Relaxed surfaces of Ca4ZrTi3Si4O20 (P-1)

Miller indices refer to the conventional cell with roughly a = 7.9 Å, b = 7.9 Å, c = 6.6 Å, alpha = 93.3°, beta = 93.3°, gamma = 67.3°. A slab's termination, or an adsorbate's site, needn't be the most stable one. Unless it was free, the lattice is the bulk crystal's, which may come from another functional.

A (11-2) slab (16 Ca, 80 O, 16 Si, 12 Ti and 4 Zr atoms), relaxed in r2SCAN:
128
Lattice="8.7627 0 0 0.162 14.2533 0 0 0 26.3676" pbc="T T F"
O 8.283 7.169 7.516
O 0.767 10.357 7.644
O 0.683 2.958 7.733
O 8.258 13.777 7.733
O 2.429 5.188 8.048
O 6.277 1.652 8.11
O 5.032 3.949 8.247
O 3.819 7.84 8.179
O 6.351 9.025 8.205
O 2.54 12.519 8.181
O 3.77 0.525 8.271
Ca 1.376 8.126 8.303
O 4.994 11.284 8.283
Ca 7.471 11.396 8.338
Ca 1.315 0.628 8.42
Ca 7.421 3.727 8.57
Si 1.62 3.891 8.64
Zr 4.256 5.837 8.632
Si 7.248 7.671 8.593
Si 7.109 0.343 8.677
Si 1.692 11.18 8.657
Ti 4.549 2.192 8.764
Ti 4.61 9.447 8.782
Ti 4.282 12.957 8.796
O 6.203 6.502 9.124
O 2.743 2.864 9.311
O 2.758 10.098 9.323
O 6.17 13.531 9.289
O 0.62 11.78 9.745
O 8.081 1.086 9.809
O 0.587 4.517 9.776
O 8.188 8.249 9.842
O 5.012 1.991 10.549
O 3.866 5.711 10.571
O 4.986 9.133 10.585
O 3.884 12.838 10.593
O 1.763 0.355 10.99
O 6.906 3.907 10.956
O 1.874 7.458 10.963
O 6.834 11.03 11.044
Ti 8.703 0.93 11.62
Ti 8.778 4.488 11.592
Ti 8.811 8.006 11.585
Ca 2.825 2.625 11.678
O 0.568 2.682 11.74
Si 5.998 2.753 11.658
O 8.156 6.234 11.65
Si 2.782 6.303 11.676
Ca 5.907 6.366 11.688
Si 5.99 9.817 11.725
Zr 8.768 11.584 11.663
Si 2.825 13.447 11.717
Ca 5.902 13.586 11.699
Ca 2.947 9.609 11.764
O 0.728 9.707 11.761
O 8.125 13.488 11.756
O 1.878 5.051 12.214
O 6.876 1.563 12.332
O 6.929 8.608 12.306
O 1.951 12.222 12.318
O 4.908 3.419 12.65
O 3.753 7.025 12.766
O 4.946 10.401 12.818
O 3.825 14.142 12.789
O 8.196 4.359 13.55
O 0.554 0.618 13.578
O 0.626 7.735 13.601
O 8.234 11.341 13.717
O 2.428 2.538 14.049
O 6.266 13.197 14.035
O 6.213 6.152 14.061
O 2.501 9.709 14.154
O 5.017 1.273 14.612
Si 7.151 4.943 14.643
O 3.651 5.053 14.607
Ca 1.432 5.151 14.603
O 3.811 12.078 14.627
Ca 7.24 1.174 14.669
Si 1.554 1.314 14.651
Zr 4.374 3.176 14.705
Ca 7.235 8.395 14.679
Si 1.597 8.457 14.692
O 4.986 8.526 14.717
Si 7.143 12.007 14.709
Ca 1.554 12.135 14.69
Ti 4.439 13.83 14.747
Ti 4.331 6.754 14.783
Ti 4.363 10.272 14.775
O 6.307 3.731 15.324
O 2.454 0.152 15.378
O 2.505 7.302 15.404
O 6.236 10.853 15.411
O 0.495 1.922 15.775
O 8.155 5.628 15.783
O 0.513 9.049 15.797
O 8.13 12.769 15.819
O 4.953 6.511 16.526
O 3.759 2.98 16.622
O 3.792 10.243 16.592
O 5.061 13.674 16.559
O 1.621 4.662 17.045
O 6.972 1.229 17.079
O 1.636 11.896 17.056
O 6.939 8.258 17.244
Ti 0.097 1.803 17.572
Ti 8.532 5.314 17.586
Ti 8.593 12.569 17.604
Si 5.87 0.164 17.691
Si 2.687 3.58 17.711
Zr 0.123 8.923 17.736
Si 2.759 10.87 17.728
Si 5.893 7.089 17.775
Ca 5.721 11.034 17.797
Ca 3.064 14.133 17.947
Ca 5.671 3.364 18.029
O 8.147 3.476 18.084
Ca 3.003 6.634 18.065
O 8.109 10.811 18.12
O 0.609 14.235 18.097
O 1.839 2.241 18.187
O 6.791 5.735 18.163
O 0.56 6.92 18.189
O 1.95 9.572 18.32
O 6.865 13.108 18.258
O 4.884 0.983 18.634
O 3.696 11.802 18.635
O 3.612 4.404 18.724
O 4.859 7.592 18.851
